Relaxed structures: P4/mbm RbAlF4(100) on 4H SiC(10-10)

2 cells of RbAlF4(100) on 2 of SiC(10-10), with [001] along [1-210]; the film is strained by −0.9% and −1.4% in the plane and +0.7% along its normal. The learned potential PET-MAD placed the film on the substrate, for up to three pairs of terminations. DFT then relaxed up to 6 Å on each side of the interface, with the rest of the substrate held and the rest of the film rigid, and the same atoms of each slab alone.

The interface (16 Al, 56 C, 64 F, 16 Rb and 56 Si atoms), relaxed in r2SCAN+rVV10:
208
Lattice="6.1479 0 0 0 10.0628 0 0 0 53.76" pbc="T T F"
C 1.536 0.694 7.29
C 4.61 0.694 7.29
Si 1.536 2.399 7.351
Si 4.61 2.399 7.351
C 3.072 3.258 7.909
C 6.146 3.258 7.909
Si 3.072 9.985 7.899
Si 6.146 9.985 7.899
C 3.071 8.194 8.136
C 6.146 8.194 8.136
Si 3.072 5.066 8.205
Si 6.146 5.066 8.205
C 1.536 5.689 8.943
C 4.61 5.689 8.943
Si 1.535 7.62 8.87
Si 4.609 7.62 8.87
C 3.073 0.627 9.816
C 6.147 0.627 9.816
Si 0 2.467 9.851
Si 3.074 2.467 9.851
Si 1.536 0.002 10.687
Si 4.61 0.002 10.687
C 1.536 3.169 10.675
C 4.61 3.169 10.675
Si 1.537 5.047 10.747
Si 4.611 5.047 10.747
C 1.536 8.179 10.724
C 4.61 8.179 10.724
C 3.073 5.664 11.592
C 6.147 5.664 11.592
Si 0 7.579 11.585
Si 3.074 7.579 11.585
C 1.537 0.625 12.481
C 4.611 0.625 12.481
Si 1.537 2.516 12.481
Si 4.611 2.516 12.481
Si 0 0.001 13.368
Si 3.074 0.001 13.368
C 0 3.147 13.368
C 3.074 3.147 13.368
Si 0 5.033 13.368
Si 3.074 5.033 13.368
C 0 8.178 13.368
C 3.074 8.178 13.368
C 1.537 5.656 14.256
C 4.611 5.656 14.256
Si 1.537 7.548 14.256
Si 4.611 7.548 14.256
C 0 0.625 15.143
C 3.074 0.625 15.143
Si 0 2.516 15.143
Si 3.074 2.516 15.143
Si 1.537 0.001 16.031
Si 4.611 0.001 16.031
C 1.537 3.147 16.031
C 4.611 3.147 16.031
Si 1.537 5.033 16.031
Si 4.611 5.033 16.031
C 1.537 8.178 16.031
C 4.611 8.178 16.031
C 0 5.656 16.918
C 3.074 5.656 16.918
Si 0 7.548 16.918
Si 3.074 7.548 16.918
C 1.537 0.625 17.805
C 4.611 0.625 17.805
Si 1.537 2.516 17.805
Si 4.611 2.516 17.805
Si 0 0.001 18.693
Si 3.074 0.001 18.693
C 0 3.147 18.693
C 3.074 3.147 18.693
Si 0 5.033 18.693
Si 3.074 5.033 18.693
C 0 8.178 18.693
C 3.074 8.178 18.693
C 1.537 5.656 19.58
C 4.611 5.656 19.58
Si 1.537 7.548 19.58
Si 4.611 7.548 19.58
C 3.063 0.636 20.479
C 6.147 0.633 20.48
Si 3.072 2.542 20.487
Si 6.145 2.54 20.486
Si 4.601 0.034 21.345
C 4.609 8.207 21.343
Si 1.531 0.024 21.363
C 1.533 3.14 21.363
C 4.611 3.135 21.362
Si 1.542 5.021 21.381
Si 4.611 5.009 21.354
C 1.537 8.194 21.363
C 6.126 5.659 22.247
Si 3.088 7.511 22.175
Si 6.133 7.515 22.167
C 3.103 5.656 22.255
C 4.584 0.659 23.144
C 1.52 0.652 23.204
Si 1.533 2.609 23.216
Si 4.604 2.596 23.228
Si 6.099 0.024 23.897
Si 3.075 0.028 23.968
C 3.074 3.149 24.031
C 6.139 3.151 24.041
C 3.106 8.226 23.997
C 6.115 8.238 24.002
Si 3.091 4.951 24.1
Si 6.146 4.958 24.078
Si 1.534 7.418 24.47
C 1.541 5.732 24.717
Si 4.614 7.45 24.721
C 4.629 5.677 25.029
F 3.125 0.335 25.605
F 5.864 0.38 25.657
F 4.625 8.313 26.352
Rb 1.653 2.442 26.623
Al 4.844 4.983 26.906
F 0.374 4.782 27.19
F 3.247 4.5 27.319
Al 5.347 9.665 27.254
Rb 2.048 6.941 27.519
F 0.829 9.358 27.565
F 4.856 1.083 27.993
F 4.807 6.324 28.171
F 5.059 3.6 28.694
F 4.712 8.785 28.717
F 0.528 1.963 29.693
F 3.204 2.159 29.701
Al 4.944 2.189 29.707
Rb 1.698 4.497 29.697
F 0.484 7.297 29.701
Al 4.901 7.204 29.779
F 3.162 7.148 29.915
Rb 2.066 9.766 29.853
F 4.89 0.639 30.744
F 5 5.674 30.756
F 4.976 3.16 31.278
F 4.937 8.207 31.297
Rb 1.878 2.176 32.307
F 0.557 4.683 32.293
F 3.199 4.7 32.319
Al 4.952 4.69 32.307
Rb 1.878 7.208 32.307
F 0.557 9.714 32.293
F 3.199 9.732 32.319
Al 4.952 9.722 32.307
F 4.969 1.176 33.328
F 4.969 6.207 33.328
F 4.967 3.691 33.839
F 4.967 8.723 33.839
F 3.199 2.183 34.846
F 3.199 7.214 34.846
F 0.557 2.169 34.876
Al 4.952 2.175 34.861
Rb 1.877 4.692 34.862
F 0.557 7.2 34.876
Al 4.952 7.206 34.861
Rb 1.877 9.723 34.862
F 4.937 0.661 35.885
F 4.937 5.692 35.885
F 4.935 3.176 36.392
F 4.935 8.208 36.392
Rb 1.878 2.176 37.417
F 0.557 4.683 37.403
F 3.199 4.7 37.43
Al 4.952 4.69 37.417
Rb 1.878 7.208 37.417
F 0.557 9.714 37.403
F 3.199 9.732 37.43
Al 4.952 9.722 37.417
F 4.969 1.176 38.439
F 4.969 6.207 38.439
F 4.967 3.691 38.949
F 4.967 8.723 38.949
F 0.557 2.169 39.986
F 3.199 2.183 39.956
Al 4.952 2.175 39.972
Rb 1.877 4.692 39.972
F 0.557 7.2 39.986
F 3.199 7.214 39.956
Al 4.952 7.206 39.972
Rb 1.877 9.723 39.972
F 4.926 0.658 40.998
F 4.926 5.689 40.998
F 4.939 3.182 41.503
F 4.939 8.213 41.503
F 0.561 4.677 42.54
Al 4.958 4.704 42.521
F 0.561 9.708 42.54
Al 4.958 9.735 42.521
Rb 1.89 2.112 42.643
F 3.21 4.662 42.61
Rb 1.89 7.143 42.643
F 3.21 9.693 42.61
F 4.972 1.195 43.553
F 4.972 6.227 43.553
F 5 3.651 44.04
F 5 8.682 44.04
Al 4.967 2.244 45.106
Al 4.967 7.275 45.106
F 3.345 1.701 45.332
F 3.345 6.733 45.332
F 0.429 1.679 45.36
F 0.429 6.711 45.36
Rb 1.894 4.327 45.658
Rb 1.894 9.358 45.658
F 4.957 3.28 46.486
F 4.957 8.311 46.486

The strained slab of P4/mbm RbAlF4(100) alone (16 Al, 64 F and 16 Rb atoms), relaxed in r2SCAN+rVV10:
96
Lattice="6.1479 0 0 0 10.0628 0 0 0 34.56" pbc="T T F"
F 4.619 0.919 6.986
F 5.395 5.965 7.013
Rb 2.021 1.973 7.696
F 3.57 4.293 7.762
Rb 1.81 7.002 7.766
F 0.253 9.325 7.841
F 0.571 4.331 8.338
Al 5.078 4.881 8.315
F 3.215 9.396 8.292
Al 4.865 9.915 8.315
F 5.224 1.218 9.38
F 4.669 6.245 9.37
F 4.862 3.798 9.828
F 5.012 8.825 9.835
F 3.215 2.115 10.662
F 0.477 7.144 10.735
Rb 1.66 9.774 10.75
Rb 2.05 4.73 10.776
Al 4.95 2.289 10.866
Al 4.885 7.318 10.866
F 3.139 7.418 10.9
F 0.542 2.393 10.971
F 4.939 0.769 11.892
F 4.849 5.8 11.892
F 4.79 3.276 12.383
F 4.975 8.305 12.389
Rb 1.832 2.275 13.417
F 0.511 4.781 13.403
F 3.153 4.799 13.43
Al 4.906 4.789 13.417
Rb 1.832 7.306 13.417
F 0.511 9.813 13.403
F 3.153 9.83 13.43
Al 4.906 9.82 13.417
F 4.923 1.275 14.438
F 4.923 6.306 14.438
F 4.921 3.79 14.949
F 4.921 8.821 14.949
F 0.511 2.268 15.986
F 3.153 2.281 15.956
Al 4.906 2.274 15.971
Rb 1.831 4.79 15.972
F 0.511 7.299 15.986
F 3.153 7.312 15.956
Al 4.906 7.305 15.971
Rb 1.831 9.822 15.972
F 4.891 0.759 16.995
F 4.891 5.791 16.995
F 4.889 3.275 17.502
F 4.889 8.306 17.502
Rb 1.832 2.275 18.527
F 0.511 4.781 18.514
F 3.153 4.799 18.54
Al 4.906 4.789 18.527
Rb 1.832 7.306 18.527
F 0.511 9.813 18.514
F 3.153 9.83 18.54
Al 4.906 9.82 18.527
F 4.923 1.275 19.549
F 4.923 6.306 19.549
F 4.921 3.79 20.059
F 4.921 8.821 20.059
F 0.511 2.268 21.096
F 3.153 2.281 21.066
Al 4.906 2.274 21.082
Rb 1.831 4.79 21.082
F 0.511 7.299 21.096
F 3.153 7.312 21.066
Al 4.906 7.305 21.082
Rb 1.831 9.822 21.082
F 4.88 0.756 22.108
F 4.88 5.788 22.108
F 4.894 3.28 22.613
F 4.894 8.312 22.613
F 0.515 4.775 23.65
Al 4.913 4.802 23.631
F 0.515 9.807 23.65
Al 4.913 9.834 23.631
F 3.164 4.761 23.72
F 3.164 9.792 23.72
Rb 1.844 2.211 23.753
Rb 1.844 7.242 23.753
F 4.926 1.294 24.663
F 4.926 6.325 24.663
F 4.955 3.749 25.15
F 4.955 8.781 25.15
Al 4.921 2.342 26.217
Al 4.921 7.374 26.217
F 3.299 1.8 26.442
F 3.299 6.831 26.442
F 0.383 1.778 26.47
F 0.383 6.809 26.47
Rb 1.848 4.426 26.768
Rb 1.848 9.457 26.768
F 4.911 3.379 27.596
F 4.911 8.41 27.596

The interface (16 Al, 56 C, 64 F, 16 Rb and 56 Si atoms), relaxed in r2SCAN+rVV10:
208
Lattice="6.1479 0 0 0 10.0628 0 0 0 51.84" pbc="T T F"
C 1.536 0.694 6.535
C 4.61 0.694 6.535
Si 1.536 2.399 6.597
Si 4.61 2.399 6.597
Si 3.072 9.985 7.144
Si 6.146 9.985 7.144
C 3.072 3.258 7.154
C 6.146 3.258 7.154
C 3.071 8.194 7.381
C 6.146 8.194 7.381
Si 3.072 5.066 7.45
Si 6.146 5.066 7.45
Si 1.535 7.62 8.116
Si 4.609 7.62 8.116
C 1.536 5.689 8.188
C 4.61 5.689 8.188
C 3.073 0.627 9.062
C 6.147 0.627 9.062
Si 0 2.467 9.097
Si 3.074 2.467 9.097
Si 1.536 0.002 9.932
Si 4.61 0.002 9.932
C 1.536 3.169 9.92
C 4.61 3.169 9.92
Si 1.537 5.047 9.992
Si 4.611 5.047 9.992
C 1.536 8.179 9.969
C 4.61 8.179 9.969
C 3.073 5.664 10.837
C 6.147 5.664 10.837
Si 0 7.579 10.831
Si 3.074 7.579 10.831
C 1.537 0.625 11.726
C 4.611 0.625 11.726
Si 1.537 2.516 11.726
Si 4.611 2.516 11.726
Si 0 0.001 12.614
Si 3.074 0.001 12.614
C 0 3.147 12.614
C 3.074 3.147 12.614
Si 0 5.033 12.614
Si 3.074 5.033 12.614
C 0 8.178 12.614
C 3.074 8.178 12.614
C 1.537 5.656 13.501
C 4.611 5.656 13.501
Si 1.537 7.548 13.501
Si 4.611 7.548 13.501
C 0 0.625 14.389
C 3.074 0.625 14.389
Si 0 2.516 14.389
Si 3.074 2.516 14.389
Si 1.537 0.001 15.276
Si 4.611 0.001 15.276
C 1.537 3.147 15.276
C 4.611 3.147 15.276
Si 1.537 5.033 15.276
Si 4.611 5.033 15.276
C 1.537 8.178 15.276
C 4.611 8.178 15.276
C 0 5.656 16.163
C 3.074 5.656 16.163
Si 0 7.548 16.163
Si 3.074 7.548 16.163
C 1.537 0.625 17.051
C 4.611 0.625 17.051
Si 1.537 2.516 17.051
Si 4.611 2.516 17.051
Si 0 0.001 17.938
Si 3.074 0.001 17.938
C 0 3.147 17.938
C 3.074 3.147 17.938
Si 0 5.033 17.938
Si 3.074 5.033 17.938
C 0 8.178 17.938
C 3.074 8.178 17.938
C 1.537 5.656 18.826
C 4.611 5.656 18.826
Si 1.537 7.548 18.826
Si 4.611 7.548 18.826
C 0.001 0.633 19.729
C 3.064 0.636 19.724
Si 3.075 2.542 19.732
Si 6.147 2.541 19.731
Si 1.536 0.021 20.609
Si 4.601 0.031 20.588
C 1.536 3.139 20.609
C 4.612 3.134 20.61
Si 1.542 5.02 20.629
Si 4.613 5.009 20.6
C 1.542 8.193 20.606
C 4.611 8.205 20.587
Si 3.092 7.509 21.421
Si 6.138 7.513 21.407
C 3.106 5.653 21.504
C 6.126 5.657 21.497
C 4.587 0.654 22.388
C 1.533 0.646 22.458
Si 1.538 2.604 22.462
Si 4.608 2.593 22.474
Si 6.106 0.017 23.127
Si 3.087 0.018 23.226
C 3.113 8.217 23.25
C 6.124 8.232 23.233
C 3.077 3.142 23.281
C 6.145 3.145 23.285
Si 6.145 4.951 23.334
Si 3.098 4.946 23.352
Si 1.538 7.404 23.708
C 1.544 5.72 23.965
Si 4.629 7.43 23.957
C 4.629 5.66 24.29
F 3.168 0.314 24.894
F 5.844 0.43 24.882
F 4.704 8.281 25.542
Rb 1.598 2.607 25.875
Al 4.793 5.025 26.23
Al 5.218 9.758 26.424
F 0.355 5.151 26.506
F 3.112 4.719 26.572
Rb 2.077 7.203 26.746
F 0.676 9.498 26.887
F 4.758 1.123 27.302
F 5.026 3.554 27.44
F 4.653 6.29 27.651
F 4.433 8.838 27.764
F 3.145 2.406 28.847
Al 4.873 2.441 28.836
F 0.44 2.181 28.877
Rb 1.631 4.756 28.938
F 0.376 7.48 28.873
Al 4.793 7.456 29.016
Rb 2.003 9.977 29.091
F 3.057 7.351 29.24
F 4.926 3.837 30.026
F 4.882 8.859 30.133
F 4.808 1.285 30.352
F 4.938 6.334 30.454
F 0.492 4.912 31.549
F 0.492 9.943 31.549
Rb 1.812 2.387 31.562
F 3.134 4.894 31.575
Al 4.886 4.904 31.562
Rb 1.812 7.418 31.562
F 3.134 9.926 31.575
Al 4.886 9.936 31.562
F 4.903 3.387 32.584
F 4.903 8.419 32.584
F 4.901 0.872 33.094
F 4.901 5.903 33.094
F 0.492 2.394 34.132
F 3.134 2.381 34.101
Al 4.886 2.388 34.117
Rb 1.811 4.903 34.118
F 0.492 7.426 34.132
F 3.134 7.412 34.101
Al 4.886 7.42 34.117
Rb 1.811 9.934 34.118
F 4.872 3.902 35.141
F 4.872 8.934 35.141
F 4.869 1.387 35.648
F 4.869 6.418 35.648
Rb 1.812 2.387 36.672
F 0.492 4.912 36.659
F 3.134 4.894 36.685
Al 4.886 4.904 36.672
Rb 1.812 7.418 36.672
F 0.492 9.943 36.659
F 3.134 9.926 36.685
Al 4.886 9.936 36.672
F 4.903 3.387 37.694
F 4.903 8.419 37.694
F 4.901 0.872 38.205
F 4.901 5.903 38.205
F 0.492 2.394 39.242
F 3.134 2.381 39.212
Al 4.886 2.388 39.227
Rb 1.811 4.903 39.228
F 0.492 7.426 39.242
F 3.134 7.412 39.212
Al 4.886 7.42 39.227
Rb 1.811 9.934 39.228
F 4.862 3.911 40.25
F 4.862 8.942 40.25
F 4.872 1.386 40.761
F 4.872 6.417 40.761
F 0.5 4.874 41.782
Al 4.896 4.913 41.782
F 0.5 9.905 41.782
Al 4.896 9.944 41.782
Rb 1.823 2.33 41.883
F 3.145 4.865 41.856
Rb 1.823 7.361 41.883
F 3.145 9.896 41.856
F 4.931 3.349 42.776
F 4.931 8.38 42.776
F 4.93 0.896 43.295
F 4.93 5.928 43.295
Al 4.893 2.458 44.3
Al 4.893 7.489 44.3
F 3.237 2.076 44.61
F 3.237 7.107 44.61
F 0.389 2.097 44.689
F 0.389 7.128 44.689
Rb 1.825 4.679 44.829
Rb 1.825 9.71 44.829
F 4.853 3.853 45.323
F 4.853 8.884 45.323

The strained slab of P4/mbm RbAlF4(100) alone (16 Al, 64 F and 16 Rb atoms), relaxed in r2SCAN+rVV10:
96
Lattice="6.1479 0 0 0 10.0628 0 0 0 33.6" pbc="T T F"
F 4.581 1.354 6.929
F 4.582 6.386 6.929
F 0.281 4.664 7.18
F 0.28 9.696 7.179
Rb 1.788 2.166 7.363
Rb 1.788 7.197 7.363
F 3.229 4.507 7.838
F 3.228 9.538 7.838
Al 4.89 4.978 7.879
Al 4.89 10.009 7.879
F 5.193 3.433 8.882
F 5.194 8.465 8.883
F 5.209 0.843 9.373
F 5.209 5.875 9.372
F 3.277 2.305 10.154
F 3.277 7.336 10.154
Rb 1.889 4.845 10.322
Rb 1.888 9.876 10.322
Al 5.009 2.397 10.369
Al 5.009 7.428 10.369
F 0.609 2.386 10.519
F 0.609 7.417 10.519
F 4.872 3.89 11.405
F 4.872 8.922 11.404
F 4.879 1.381 11.9
F 4.879 6.413 11.901
Rb 1.84 2.383 12.938
F 0.52 4.908 12.925
Al 4.914 4.901 12.938
Rb 1.84 7.415 12.938
F 0.52 9.94 12.925
Al 4.914 9.932 12.938
F 3.162 4.891 12.951
F 3.162 9.922 12.951
F 4.931 3.384 13.96
F 4.931 8.415 13.96
F 4.929 0.868 14.47
F 4.929 5.899 14.47
F 0.52 2.39 15.508
F 3.162 2.377 15.478
Al 4.914 2.385 15.493
Rb 1.839 4.899 15.494
F 0.52 7.422 15.508
F 3.162 7.408 15.478
Al 4.914 7.416 15.493
Rb 1.839 9.93 15.494
F 4.9 3.899 16.517
F 4.9 8.93 16.517
F 4.897 1.383 17.024
F 4.897 6.415 17.024
Rb 1.84 2.383 18.049
F 0.52 4.908 18.035
Al 4.914 4.901 18.049
Rb 1.84 7.415 18.049
F 0.52 9.94 18.035
Al 4.914 9.932 18.049
F 3.162 4.891 18.062
F 3.162 9.922 18.062
F 4.931 3.384 19.07
F 4.931 8.415 19.07
F 4.929 0.868 19.581
F 4.929 5.899 19.581
F 0.52 2.39 20.618
F 3.162 2.377 20.588
Al 4.914 2.385 20.603
Rb 1.839 4.899 20.604
F 0.52 7.422 20.618
F 3.162 7.408 20.588
Al 4.914 7.416 20.603
Rb 1.839 9.93 20.604
F 4.89 3.907 21.626
F 4.89 8.938 21.626
F 4.9 1.382 22.138
F 4.9 6.414 22.138
F 0.528 4.87 23.159
F 3.173 4.862 23.232
Al 4.924 4.909 23.159
F 0.528 9.902 23.159
F 3.173 9.893 23.232
Al 4.924 9.941 23.159
Rb 1.851 2.326 23.259
Rb 1.851 7.357 23.259
F 4.959 3.345 24.152
F 4.959 8.377 24.152
F 4.958 0.892 24.672
F 4.958 5.924 24.672
Al 4.921 2.454 25.676
Al 4.921 7.486 25.676
F 3.265 2.072 25.986
F 3.265 7.104 25.986
F 0.417 2.093 26.065
F 0.417 7.125 26.065
Rb 1.853 4.675 26.206
Rb 1.853 9.707 26.206
F 4.881 3.849 26.699
F 4.881 8.881 26.699
